Relaxed structures from a DFT study of Na on Zr's site in HfZrO4 (P-1)

They can include metastable forms and reference structures, such as a clean host or a free molecule. Learned potentials proposed many of the starting structures, and made any amorphous part.

A periodic cell (Hf12NaO48Zr11, charge -3), relaxed in r2SCAN:
72
Lattice="-6.0065 5.1987 -5.2178 -6.0416 -5.2094 -5.2139 -3.3502 0.0228 10.493" pbc="T T T"
O -8.4 -0.939 -7.049
Na -10.273 0.15 -6.726
Hf -7.352 -2.388 -6.309
Hf -7.398 2.797 -6.268
O -9.048 1.82 -5.963
O -10.992 -1.376 -5.193
O -6.249 -3.967 -5.137
O -6.257 1.26 -5.082
O -11.494 1.358 -4.971
O -8.102 -1.769 -4.381
O -8.084 3.492 -4.365
Hf -9.791 2.347 -4.165
Hf -9.855 -2.799 -4.114
Zr -6.91 -0.254 -3.667
Zr -12.023 -0.213 -3.695
O -8.63 0.859 -3.381
O -5.426 3.74 -2.752
O -10.441 -1.354 -2.653
O -5.284 -1.351 -2.706
O -5.978 -3.772 -2.586
O -5.827 1.306 -2.455
O -10.934 1.328 -2.424
O -12.774 -0.87 -1.754
O -7.62 -0.9 -1.755
O -2.491 -0.849 -1.796
O -7.637 4.35 -1.732
Zr -14.512 0.227 -1.484
Zr -9.35 0.217 -1.458
Zr -4.241 0.22 -1.494
Hf -6.417 -2.457 -1.076
Hf -6.43 2.849 -1.055
O -8.213 -3.442 -0.786
O -8.153 1.736 -0.763
O -3.046 1.741 -0.79
O -10.052 -1.271 -0.056
O -4.89 -1.272 -0.099
O -5.37 1.249 0.138
O -10.474 1.303 0.156
O -12.378 -1.751 0.843
O -7.235 -1.716 0.832
O -7.264 3.506 0.836
Hf -8.938 -2.799 1.124
Hf -8.929 2.395 1.129
Zr -6.024 -0.238 1.538
Zr -11.232 -0.209 1.628
Zr -0.848 -0.201 1.558
O -12.85 0.931 1.701
O -7.795 -4.331 1.813
O -7.744 0.896 1.831
O -2.662 0.85 1.802
O -9.451 -1.355 2.539
O -4.456 -1.367 2.517
O -9.566 3.873 2.515
O -10.098 -3.827 2.756
O -10.043 1.382 2.788
O -4.953 1.379 2.75
O -6.73 -0.847 3.474
Zr -8.49 0.225 3.746
Zr -3.349 0.237 3.712
Hf -5.576 -2.388 4.165
Hf -5.57 2.837 4.177
O -7.325 -3.414 4.396
O -7.288 1.748 4.446
O -4.014 -1.261 5.127
O -9.103 3.937 5.145
O -9.143 -1.258 5.175
O -4.485 1.293 5.362
O -6.337 -1.705 6.054
Hf -8.06 -2.839 6.378
Hf -8.064 2.402 6.366
Zr -5.143 -0.207 6.77
O -6.868 0.902 7.067

A periodic cell (Hf12NaO48Zr11, charge -1), relaxed in r2SCAN:
72
Lattice="-6.0065 5.1987 -5.2178 -6.0416 -5.2094 -5.2139 -3.3502 0.0228 10.493" pbc="T T T"
O -8.395 -0.927 -7.038
O -9.129 1.846 -6.906
Na -10.355 0.025 -6.688
Hf -7.381 -2.406 -6.281
O -11.015 -1.414 -5.183
O -6.259 -3.96 -5.128
O -6.28 1.266 -5.115
O -11.365 1.353 -4.986
O -8.192 3.309 -4.576
O -8.107 -1.784 -4.363
Hf -9.866 -2.805 -4.11
Hf -4.778 -2.804 -4.063
Hf -9.922 2.408 -3.994
Zr -12.017 -0.235 -3.693
Zr -6.952 -0.226 -3.673
O -8.694 0.856 -3.445
O -5.466 3.756 -2.784
O -5.313 -1.33 -2.683
O -5.971 -3.815 -2.614
O -10.455 -1.348 -2.645
O -5.838 1.304 -2.47
O -10.95 1.341 -2.369
O -7.714 4.252 -1.851
O -12.816 -0.943 -1.816
O -7.64 -0.917 -1.776
O -2.438 -0.755 -1.78
Zr -14.489 0.237 -1.455
Zr -4.237 0.228 -1.484
Zr -9.353 0.197 -1.448
Hf -6.397 -2.461 -1.088
Hf -6.444 2.84 -1.077
O -8.146 -3.522 -0.757
O -8.149 1.707 -0.759
O -3.065 1.758 -0.778
O -4.853 -1.306 -0.085
O -10.038 -1.284 -0.046
O -5.383 1.226 0.132
O -10.464 1.281 0.209
O -7.22 -1.697 0.782
O -12.437 -1.598 0.831
O -7.317 3.593 0.762
Hf -8.898 -2.807 1.122
Hf -8.901 2.392 1.117
Zr -6.038 -0.228 1.535
Zr -0.923 -0.249 1.504
Zr -11.113 -0.256 1.67
O -2.697 0.793 1.774
O -7.698 -4.231 1.923
O -7.682 0.937 1.87
O -12.595 1.291 2.205
O -9.462 -1.325 2.515
O -9.566 3.871 2.515
O -4.481 -1.367 2.558
O -10.043 -3.808 2.771
O -9.952 1.366 2.78
O -4.941 1.37 2.78
O -6.788 -0.961 3.445
Zr -3.347 0.233 3.73
Zr -8.449 0.221 3.779
Hf -10.667 2.857 4.077
Hf -5.57 2.849 4.193
Hf -5.598 -2.398 4.265
O -7.248 1.713 4.505
O -7.199 -3.631 4.715
O -4.046 -1.264 5.14
O -9.146 3.937 5.121
O -9.134 -1.288 5.199
O -4.456 1.317 5.385
O -6.4 -1.617 6.066
Hf -8.078 2.41 6.368
Zr -5.157 -0.16 6.777
O -6.85 0.975 7.103

A periodic cell (Hf12NaO48Zr11, charge +1), relaxed in r2SCAN:
72
Lattice="-6.0065 5.1987 -5.2178 -6.0416 -5.2094 -5.2139 -3.3502 0.0228 10.493" pbc="T T T"
O -8.98 0.473 -7.115
Na -10.934 0.092 -6.622
O -8.9 1.601 -6.25
Hf -7.27 -2.575 -6.221
O -6.28 -3.962 -5.161
O -11.013 -1.424 -5.179
O -6.215 1.262 -5.113
O -11.441 1.369 -4.958
O -8.141 -1.662 -4.549
O -8.147 3.376 -4.54
Hf -9.851 -2.784 -4.139
Hf -4.768 -2.776 -4.077
Hf -9.893 2.375 -4.057
Zr -11.993 -0.248 -3.674
Zr -6.907 -0.214 -3.693
O -8.634 0.886 -3.426
O -5.459 3.718 -2.78
O -10.412 -1.378 -2.651
O -5.271 -1.321 -2.684
O -6.012 -3.733 -2.649
O -5.799 1.278 -2.466
O -10.916 1.33 -2.399
O -7.642 -0.953 -1.848
O -12.738 -0.932 -1.761
O -2.445 -0.875 -1.788
O -7.667 4.277 -1.819
Zr -14.42 0.199 -1.473
Zr -9.313 0.201 -1.508
Zr -4.213 0.189 -1.496
Hf -6.445 -2.429 -1.076
Hf -6.429 2.787 -1.069
O -3.057 1.842 -0.903
O -8.17 -3.523 -0.727
O -8.114 1.678 -0.748
O -4.876 -1.32 -0.096
O -9.985 -1.279 -0.048
O -5.327 1.216 0.13
O -10.437 1.27 0.146
O -7.288 -1.664 0.8
O -7.282 3.555 0.795
O -12.323 -1.679 0.954
Hf -8.905 -2.855 1.122
Hf -8.868 2.405 1.109
Zr -0.937 -0.29 1.516
Zr -11.025 -0.183 1.46
Zr -6.022 -0.238 1.529
O -2.668 0.835 1.754
O -7.678 -4.251 1.916
O -7.72 0.889 1.875
O -12.737 0.929 1.978
O -4.474 -1.383 2.524
O -9.499 3.87 2.526
O -9.818 -1.335 2.68
O -9.989 1.383 2.748
O -10.011 -3.876 2.761
O -4.944 1.347 2.772
O -6.811 -0.976 3.452
Zr -3.341 0.215 3.713
Zr -8.43 0.247 3.779
Hf -10.54 2.884 4.136
Hf -5.587 -2.406 4.219
Hf -5.521 2.797 4.19
O -7.236 1.737 4.493
O -7.208 -3.61 4.682
O -4.033 -1.286 5.124
O -9.088 -1.314 5.209
O -9.072 3.94 5.15
O -4.45 1.29 5.382
O -6.328 -1.746 6.115
Hf -8.01 2.387 6.402
Zr -5.127 -0.219 6.775
O -6.833 0.879 7.072

A periodic cell (Hf12NaO48Zr11, charge -2, atomic moments summing to 0.8 μB), relaxed in r2SCAN:
72
Lattice="-6.0065 5.1987 -5.2178 -6.0416 -5.2094 -5.2139 -3.3502 0.0228 10.493" pbc="T T T"
O -8.368 -0.849 -6.98
Na -10.333 0.123 -6.746
Hf -7.352 -2.378 -6.303
Hf -7.251 2.853 -6.286
O -9.037 1.813 -6.042
O -10.992 -1.385 -5.199
O -6.252 -3.955 -5.141
O -6.264 1.277 -5.089
O -11.448 1.365 -4.972
O -8.092 -1.786 -4.371
O -8.081 3.472 -4.402
Hf -9.851 -2.795 -4.119
Hf -9.828 2.387 -4.089
Zr -6.906 -0.253 -3.674
Zr -12.015 -0.215 -3.702
O -8.642 0.862 -3.448
O -5.436 3.731 -2.757
O -5.285 -1.354 -2.694
O -10.434 -1.344 -2.66
O -5.987 -3.774 -2.579
O -5.819 1.294 -2.455
O -10.918 1.349 -2.419
O -7.618 -0.883 -1.764
O -2.51 -0.929 -1.782
O -12.753 -0.851 -1.745
O -7.642 4.347 -1.743
Zr -9.356 0.206 -1.456
Zr -4.246 0.211 -1.487
Zr -14.479 0.263 -1.484
Hf -6.421 -2.455 -1.074
Hf -6.431 2.846 -1.061
O -8.207 -3.437 -0.785
O -8.162 1.74 -0.78
O -3.047 1.746 -0.814
O -10.044 -1.263 -0.056
O -4.859 -1.296 -0.091
O -5.37 1.234 0.133
O -10.478 1.304 0.166
O -7.227 -1.708 0.832
O -7.262 3.512 0.833
O -12.349 -1.77 0.887
Hf -8.939 -2.788 1.125
Hf -8.921 2.395 1.119
Zr -6.03 -0.225 1.544
Zr -11.24 -0.188 1.642
Zr -0.859 -0.197 1.561
O -12.884 0.901 1.692
O -7.779 -4.314 1.818
O -2.674 0.836 1.792
O -7.742 0.895 1.829
O -9.461 -1.358 2.549
O -4.451 -1.361 2.529
O -9.549 3.882 2.539
O -10.1 -3.833 2.76
O -10.028 1.401 2.788
O -4.95 1.39 2.756
O -6.715 -0.828 3.488
Zr -8.48 0.22 3.75
Zr -3.345 0.25 3.72
Hf -5.572 -2.379 4.191
Hf -5.567 2.839 4.186
O -7.322 -3.386 4.402
O -7.297 1.765 4.453
O -4.008 -1.25 5.142
O -9.074 3.955 5.149
O -9.132 -1.249 5.188
O -4.482 1.295 5.366
O -6.325 -1.715 6.075
Hf -8.067 -2.832 6.387
Hf -8.04 2.393 6.386
Zr -5.134 -0.208 6.771
O -6.862 0.877 7.076

A periodic cell (Hf12NaO48Zr11, atomic moments summing to 0.9 μB), relaxed in r2SCAN:
72
Lattice="-6.0065 5.1987 -5.2178 -6.0416 -5.2094 -5.2139 -3.3502 0.0228 10.493" pbc="T T T"
O -8.397 -0.858 -7.046
O -9.182 1.93 -6.987
Na -10.389 0.018 -6.676
Hf -7.422 -2.4 -6.31
O -6.302 -3.955 -5.16
O -11.018 -1.425 -5.183
O -6.265 1.278 -5.1
O -11.325 1.349 -5.008
O -8.178 3.302 -4.582
O -8.116 -1.783 -4.384
Hf -9.869 -2.813 -4.106
Hf -4.87 -2.761 -4.131
Hf -9.917 2.426 -3.977
Zr -12.005 -0.239 -3.689
Zr -6.972 -0.215 -3.672
O -8.699 0.859 -3.45
O -5.46 3.755 -2.776
O -5.337 -1.329 -2.696
O -5.939 -3.819 -2.64
O -10.449 -1.35 -2.65
O -5.829 1.299 -2.461
O -10.948 1.342 -2.365
O -7.716 4.247 -1.855
O -12.812 -0.947 -1.819
O -7.651 -0.921 -1.785
O -2.463 -0.857 -1.787
Zr -4.258 0.209 -1.481
Zr -14.473 0.254 -1.469
Zr -9.354 0.193 -1.449
Hf -6.399 -2.46 -1.091
Hf -6.452 2.833 -1.075
O -8.127 -3.543 -0.755
O -8.16 1.703 -0.754
O -3.079 1.745 -0.8
O -4.852 -1.313 -0.087
O -10.025 -1.296 -0.049
O -5.388 1.217 0.134
O -10.471 1.275 0.229
O -7.219 -1.7 0.774
O -7.318 3.602 0.76
O -12.42 -1.583 0.851
Hf -8.889 -2.826 1.112
Hf -8.893 2.396 1.12
Zr -6.041 -0.23 1.538
Zr -0.925 -0.243 1.518
Zr -11.046 -0.275 1.648
O -2.695 0.792 1.778
O -7.679 -4.219 1.93
O -7.689 0.931 1.88
O -12.576 1.405 2.25
O -9.467 -1.34 2.51
O -9.542 3.88 2.532
O -4.488 -1.359 2.566
O -10.061 -3.825 2.758
O -9.96 1.372 2.806
O -4.946 1.367 2.782
O -6.798 -0.971 3.457
Zr -3.356 0.226 3.728
Zr -8.434 0.228 3.785
Hf -10.548 2.878 4.135
Hf -5.567 2.846 4.188
Hf -5.605 -2.411 4.267
O -7.246 1.719 4.52
O -7.205 -3.645 4.74
O -9.112 3.95 5.138
O -9.165 -1.28 5.18
O -4.061 -1.278 5.154
O -4.453 1.302 5.381
O -6.422 -1.65 6.081
Hf -8.045 2.405 6.398
Zr -5.151 -0.179 6.781
O -6.838 0.949 7.113

A periodic cell (Hf24NaO96Zr23, charge -3), relaxed in r2SCAN:
144
Lattice="4.2063 -10.4216 -5.2528 -4.2767 -10.3946 5.2606 -6.9153 -0.0147 -10.4522" pbc="T T T"
Zr -3.552 -10.639 -14.136
O -2.656 -8.993 -13.08
O -4.297 -6.123 -12.26
O -4.348 -11.298 -12.236
Na -0.944 -10.271 -11.994
Hf -3.088 -7.682 -11.561
Hf -3.131 -12.789 -11.539
O -4.878 -13.892 -11.254
O -4.879 -8.676 -11.266
O -6.748 -16.896 -10.555
O -6.737 -11.7 -10.555
O -6.711 -6.499 -10.558
O -6.676 -1.295 -10.577
O -1.656 -11.807 -10.464
O -2.158 -9.063 -10.247
O -3.93 -17.352 -9.652
O -3.978 -12.12 -9.651
O -3.922 -6.932 -9.652
Hf -5.628 -13.233 -9.357
Hf -0.471 -8.075 -9.446
Hf -5.598 -8.04 -9.361
Hf -5.658 -18.479 -9.334
Hf -5.61 -2.84 -9.344
Zr -2.69 -10.636 -8.968
Zr -7.846 -15.866 -8.9
Zr -2.73 -15.86 -8.94
Zr -7.848 -10.645 -8.914
Zr -2.696 -5.461 -8.949
Zr -7.819 -5.446 -8.906
O 0.698 -9.563 -8.668
O -4.457 -14.735 -8.649
O -4.465 -9.552 -8.644
O -4.425 -4.349 -8.645
O -1.11 -6.581 -7.969
O -6.342 -1.481 -7.983
O -6.234 -16.953 -7.932
O -6.274 -11.779 -7.934
O -1.104 -11.77 -7.925
O -6.248 -6.599 -7.938
O -6.77 -14.264 -7.699
O -1.629 -14.251 -7.731
O -6.766 -9.078 -7.703
O -1.599 -9.087 -7.696
O -6.734 -3.921 -7.684
O -3.419 -16.443 -6.999
O -8.571 -11.286 -6.99
O -3.432 -11.298 -7.018
O 1.713 -11.298 -7.035
O -8.546 -6.082 -6.995
O -3.412 -6.111 -7.021
Zr -5.179 -15.394 -6.725
Zr -5.165 -10.201 -6.722
Zr -0.024 -10.198 -6.747
Zr -5.141 -4.999 -6.721
Hf -2.329 -18.027 -6.288
Hf -7.403 -12.802 -6.277
Hf -2.259 -12.795 -6.313
Hf -7.387 -7.615 -6.283
Hf -2.233 -7.615 -6.322
O -9.139 -8.628 -6.067
O -3.995 -18.966 -5.99
O -9.122 -13.891 -6.015
O -3.982 -13.864 -6.023
O -3.948 -8.693 -6.021
O 1.169 -8.671 -6.049
O -3.945 -3.495 -6.013
O -5.848 -16.872 -5.32
O -0.691 -16.894 -5.332
O -5.839 -11.697 -5.317
O -0.681 -11.695 -5.329
O -5.799 -6.505 -5.328
O -0.67 -6.51 -5.35
O -6.306 -14.334 -5.087
O -1.167 -14.337 -5.112
O -6.27 -9.124 -5.105
O -1.145 -9.145 -5.099
O -6.278 -3.971 -5.092
O -1.109 -3.971 -5.099
O -3.006 -17.334 -4.361
O -8.166 -12.187 -4.398
O -2.997 -12.152 -4.411
O 2.116 -12.158 -4.437
O -2.991 -6.959 -4.415
O 2.138 -6.965 -4.429
O -2.965 -1.775 -4.395
Hf -4.737 -13.214 -4.116
Hf 0.415 -13.227 -4.144
Hf -4.726 -8.034 -4.123
Hf 0.424 -8.04 -4.139
Hf -4.726 -2.794 -4.138
Zr -1.824 -15.834 -3.697
Zr -1.813 -10.638 -3.692
Zr -1.811 -5.439 -3.702
Zr -7.043 -10.631 -3.62
O -8.677 -9.519 -3.566
O 1.546 -9.575 -3.451
O 1.566 -14.753 -3.437
O -3.556 -14.727 -3.409
O -3.53 -9.531 -3.415
O -3.532 -4.348 -3.416
O -0.245 -16.977 -2.72
O -5.25 -11.779 -2.712
O -0.237 -11.78 -2.721
O -0.219 -6.575 -2.728
O -5.342 -6.549 -2.726
O -0.767 -19.46 -2.509
O -5.874 -14.265 -2.473
O -0.729 -14.257 -2.481
O -0.732 -9.054 -2.482
O -5.837 -9.04 -2.479
O -0.696 -3.859 -2.483
O -2.545 -16.472 -1.762
O -7.54 -11.33 -1.795
O -2.523 -11.274 -1.764
O -2.521 -6.083 -1.773
Zr -4.293 -15.4 -1.501
Zr 0.853 -15.39 -1.502
Zr -4.29 -10.199 -1.509
Zr 0.865 -10.19 -1.515
Zr -4.264 -4.985 -1.508
Zr 0.9 -5.003 -1.517
Hf -1.38 -18.002 -1.075
Hf -6.503 -12.786 -1.067
Hf -1.376 -12.802 -1.068
Hf -1.36 -7.6 -1.071
Hf -1.331 -2.385 -1.068
O -3.094 -13.871 -0.787
O -3.079 -8.668 -0.794
O -3.054 -3.468 -0.793
O -4.922 -11.695 -0.075
O -0.309 -19.55 0.077
O -0.289 -14.334 0.134
O -5.395 -9.136 0.139
O -0.274 -9.131 0.131
O -0.25 -3.932 0.132
O -2.123 -12.163 0.841
O -2.105 -6.955 0.835
Hf -3.847 -13.234 1.121
Hf -3.837 -8.017 1.103
Zr -6.069 -10.636 1.543
O -2.671 -14.749 1.818
O -2.674 -9.547 1.796
O -4.478 -11.763 2.527
Zr -3.388 -10.169 3.734

A periodic cell (Hf24NaO96Zr23, charge -1), relaxed in r2SCAN:
144
Lattice="4.2063 -10.4216 -5.2528 -4.2767 -10.3946 5.2606 -6.9153 -0.0147 -10.4522" pbc="T T T"
Zr -3.588 -10.648 -14.158
O -2.6 -8.996 -13.105
O -4.362 -11.313 -12.266
O -4.304 -6.133 -12.269
Na -1.006 -10.387 -11.956
Hf -3.157 -12.804 -11.556
Hf -3.078 -7.676 -11.576
O -4.879 -13.931 -11.254
O -4.834 -8.703 -11.254
O -6.738 -16.927 -10.557
O -6.743 -11.704 -10.567
O -6.703 -6.499 -10.56
O -6.696 -1.291 -10.59
O -1.684 -11.833 -10.462
O -2.034 -9.064 -10.277
O -3.98 -17.269 -9.687
O -4.007 -12.101 -9.68
O -3.895 -6.934 -9.663
Hf -5.645 -13.231 -9.371
Hf -5.589 -8.037 -9.359
Hf -5.626 -2.826 -9.352
Hf -5.701 -18.404 -9.316
Hf -0.59 -8.008 -9.29
Zr -2.748 -15.827 -8.958
Zr -2.701 -10.657 -8.978
Zr -2.727 -5.425 -8.955
Zr -7.873 -15.842 -8.905
Zr -7.85 -10.644 -8.922
Zr -7.82 -5.462 -8.914
O 0.644 -9.554 -8.757
O -4.458 -14.703 -8.642
O -4.437 -9.531 -8.64
O -4.416 -4.306 -8.64
O -1.136 -6.576 -7.951
O -6.354 -1.469 -7.997
O -6.253 -16.915 -7.935
O -6.28 -11.763 -7.94
O -1.111 -11.756 -7.941
O -6.243 -6.591 -7.941
O -6.779 -14.245 -7.708
O -1.618 -14.24 -7.748
O -6.756 -9.077 -7.691
O -1.616 -9.062 -7.686
O -6.745 -3.925 -7.694
O 1.697 -11.285 -7.065
O -3.38 -16.376 -7.004
O -8.609 -11.335 -7.047
O -3.435 -11.307 -7.041
O -8.607 -6.197 -7.043
O -3.423 -6.1 -7.028
O -4.06 -18.961 -6.949
Zr -0.033 -10.211 -6.761
Zr -5.174 -15.378 -6.734
Zr -5.164 -10.205 -6.735
Zr -5.158 -5.002 -6.724
Hf -2.247 -17.996 -6.442
Hf -7.413 -12.785 -6.29
Hf -2.257 -12.799 -6.325
Hf -7.383 -7.629 -6.253
Hf -2.257 -7.6 -6.292
O 1.163 -8.687 -6.065
O -9.103 -13.896 -5.983
O -3.99 -13.851 -6.034
O -3.95 -8.698 -6.019
O -3.951 -3.497 -6.015
O -9.006 -8.846 -5.785
O -0.723 -16.907 -5.368
O -0.673 -6.494 -5.353
O -5.817 -16.892 -5.321
O -5.833 -11.714 -5.319
O -0.682 -11.702 -5.348
O -5.815 -6.527 -5.331
O -1.177 -14.36 -5.125
O -6.316 -14.332 -5.093
O -6.263 -9.151 -5.08
O -1.141 -9.143 -5.106
O -6.282 -3.976 -5.109
O -1.109 -3.954 -5.101
O -3.113 -17.488 -4.583
O 2.094 -12.15 -4.461
O 2.118 -6.931 -4.474
O -2.988 -12.171 -4.417
O -8.224 -12.037 -4.419
O -2.991 -6.952 -4.416
O -2.972 -1.773 -4.406
Hf -4.716 -13.235 -4.142
Hf 0.402 -13.248 -4.149
Hf -4.698 -8.055 -4.138
Hf 0.416 -8.032 -4.147
Hf -4.728 -2.797 -4.145
Zr -1.876 -15.897 -3.762
Zr -1.792 -10.648 -3.707
Zr -1.8 -5.428 -3.701
Zr -6.912 -10.686 -3.6
O -3.584 -14.797 -3.463
O 1.577 -14.746 -3.428
O -3.494 -9.541 -3.427
O 1.558 -9.546 -3.446
O -3.531 -4.351 -3.425
O -8.384 -9.13 -3.06
O -0.279 -16.985 -2.753
O -5.268 -11.77 -2.747
O -0.225 -11.801 -2.729
O -5.352 -6.569 -2.734
O -0.214 -6.571 -2.73
O -0.768 -19.471 -2.522
O -5.856 -14.261 -2.473
O -0.762 -14.302 -2.514
O -5.748 -9.061 -2.498
O -0.724 -9.06 -2.485
O -0.698 -3.854 -2.486
O -2.604 -16.552 -1.866
O -7.541 -11.333 -1.807
O -2.518 -11.303 -1.793
O -2.532 -6.096 -1.791
Zr -4.288 -15.388 -1.496
Zr 0.841 -15.407 -1.531
Zr -4.24 -10.209 -1.503
Zr 0.867 -10.186 -1.515
Zr -4.25 -4.968 -1.522
Zr 0.898 -4.992 -1.511
Hf -1.402 -18.02 -1.093
Hf -6.514 -12.803 -1.056
Hf -1.364 -12.816 -1.091
Hf -1.349 -7.593 -1.078
Hf -1.345 -2.377 -1.085
O -3.084 -13.897 -0.799
O -3.055 -8.698 -0.774
O -3.059 -3.469 -0.8
O -4.928 -11.692 -0.093
O -0.306 -19.532 0.071
O -0.299 -14.346 0.113
O -5.418 -9.124 0.101
O -0.254 -9.122 0.132
O -0.252 -3.926 0.126
O -2.146 -12.128 0.797
O -2.131 -6.926 0.79
Hf -3.85 -13.214 1.116
Hf -3.837 -8.02 1.091
Zr -6.087 -10.619 1.519
O -2.669 -14.718 1.832
O -2.629 -9.464 1.873
O -4.49 -11.751 2.512
Zr -3.39 -10.18 3.74

A periodic cell (Hf24NaO96Zr23, charge +1), relaxed in r2SCAN:
144
Lattice="4.2063 -10.4216 -5.2528 -4.2767 -10.3946 5.2606 -6.9153 -0.0147 -10.4522" pbc="T T T"
Zr -3.627 -10.64 -14.169
O -2.187 -11.896 -13.247
O -2.678 -8.909 -13.118
O -4.343 -11.269 -12.223
O -4.321 -6.087 -12.244
Na -1.604 -10.308 -11.891
Hf -3.197 -12.828 -11.537
Hf -3.144 -7.618 -11.547
O -4.903 -13.928 -11.234
O -4.883 -8.664 -11.244
O -6.702 -1.287 -10.571
O -6.754 -16.936 -10.545
O -6.755 -11.702 -10.546
O -6.719 -6.482 -10.54
O -1.724 -11.826 -10.445
O -2.129 -9.028 -10.226
O -3.976 -17.34 -9.636
O -4.022 -12.117 -9.649
O -3.932 -6.913 -9.636
Hf -5.775 -18.365 -9.344
Hf -5.658 -13.231 -9.343
Hf -5.625 -8.017 -9.347
Hf -0.567 -8.039 -9.328
Hf -5.627 -2.821 -9.322
Zr -7.899 -15.831 -8.894
Zr -2.759 -15.844 -8.941
Zr -2.724 -10.655 -8.946
Zr -7.839 -10.629 -8.894
Zr -7.835 -5.437 -8.901
Zr -2.731 -5.442 -8.932
O 0.673 -9.515 -8.689
O -4.457 -14.713 -8.617
O -4.462 -9.526 -8.637
O -4.433 -4.328 -8.636
O -1.127 -6.608 -7.957
O -6.267 -16.89 -7.931
O -6.28 -11.76 -7.914
O -1.118 -11.76 -7.927
O -6.257 -6.568 -7.918
O -6.782 -14.238 -7.678
O -1.643 -14.237 -7.733
O -6.771 -9.055 -7.69
O -1.614 -9.076 -7.678
O -6.755 -3.925 -7.677
O 1.666 -11.326 -7.095
O -3.44 -16.5 -7.025
O -8.582 -11.311 -6.981
O -3.45 -11.313 -7.024
O -8.62 -6.167 -7.014
O -3.403 -6.065 -6.985
Zr -5.146 -10.181 -6.763
Zr -5.189 -15.397 -6.721
Zr -0.046 -10.207 -6.744
Zr -5.165 -5.002 -6.726
Hf -2.15 -17.929 -6.37
O -3.856 -19.195 -6.262
Hf -7.411 -12.804 -6.268
Hf -2.277 -12.802 -6.297
Hf -7.415 -7.602 -6.263
Hf -2.239 -7.602 -6.293
O -3.972 -3.374 -6.103
O -9.116 -13.855 -5.964
O -3.994 -13.89 -5.972
O -3.952 -8.67 -6.015
O 1.154 -8.697 -6.032
O -9.036 -8.817 -5.799
O -5.838 -16.888 -5.315
O -0.682 -16.871 -5.345
O -5.81 -11.69 -5.297
O -0.729 -11.695 -5.319
O -5.835 -6.525 -5.318
O -0.679 -6.473 -5.329
O -6.324 -14.324 -5.061
O -1.186 -14.34 -5.112
O -6.257 -9.138 -5.117
O -1.163 -9.131 -5.086
O -6.254 -3.98 -5.096
O -1.145 -3.923 -5.088
O -3.052 -1.617 -4.574
O -3.082 -17.412 -4.535
O 2.064 -12.12 -4.456
O 2.104 -6.924 -4.458
O -3.063 -12.147 -4.382
O -2.983 -6.952 -4.387
O -8.164 -12.065 -4.288
Hf -4.756 -2.757 -4.152
Hf -4.74 -13.263 -4.116
Hf 0.382 -13.231 -4.129
Hf -4.689 -8.003 -4.136
Hf 0.405 -8.032 -4.125
Zr -6.856 -10.585 -3.796
Zr -1.859 -15.876 -3.738
Zr -1.823 -10.638 -3.688
Zr -1.804 -5.436 -3.659
O -3.568 -14.77 -3.428
O 1.56 -14.726 -3.406
O -3.577 -9.574 -3.42
O 1.523 -9.551 -3.427
O -3.504 -4.272 -3.438
O -8.551 -9.446 -3.255
O -0.279 -16.983 -2.731
O -0.264 -11.785 -2.703
O -0.218 -6.566 -2.701
O -5.318 -6.513 -2.722
O -5.666 -11.748 -2.569
O -0.772 -19.47 -2.509
O -0.775 -14.285 -2.491
O -0.764 -9.058 -2.468
O -5.807 -8.999 -2.513
O -0.705 -3.843 -2.477
O -5.823 -14.293 -2.449
O -8.139 -9.881 -1.876
O -2.596 -16.553 -1.85
O -2.594 -11.323 -1.781
O -2.541 -6.078 -1.784
Zr -4.253 -15.426 -1.493
Zr 0.815 -15.396 -1.517
Zr -4.263 -10.172 -1.478
Zr 0.848 -10.18 -1.493
Zr 0.878 -4.97 -1.484
Zr -4.244 -4.917 -1.522
Hf -1.419 -18.033 -1.085
Hf -1.381 -12.807 -1.071
Hf -1.354 -7.586 -1.063
Hf -1.347 -2.372 -1.07
Hf -6.415 -12.956 -0.938
O -3.106 -13.895 -0.765
O -3.075 -8.679 -0.775
O -3.058 -3.457 -0.771
O -4.915 -11.688 -0.057
O -0.333 -19.537 0.067
O -0.318 -14.346 0.131
O -5.393 -9.11 0.122
O -0.281 -9.118 0.143
O -0.261 -3.911 0.144
O -2.137 -12.122 0.834
O -2.127 -6.926 0.814
Hf -3.818 -8.014 1.126
Hf -3.819 -13.188 1.155
Zr -6.083 -10.591 1.544
O -2.679 -14.703 1.86
O -2.635 -9.479 1.883
O -4.49 -11.741 2.537
Zr -3.394 -10.188 3.759
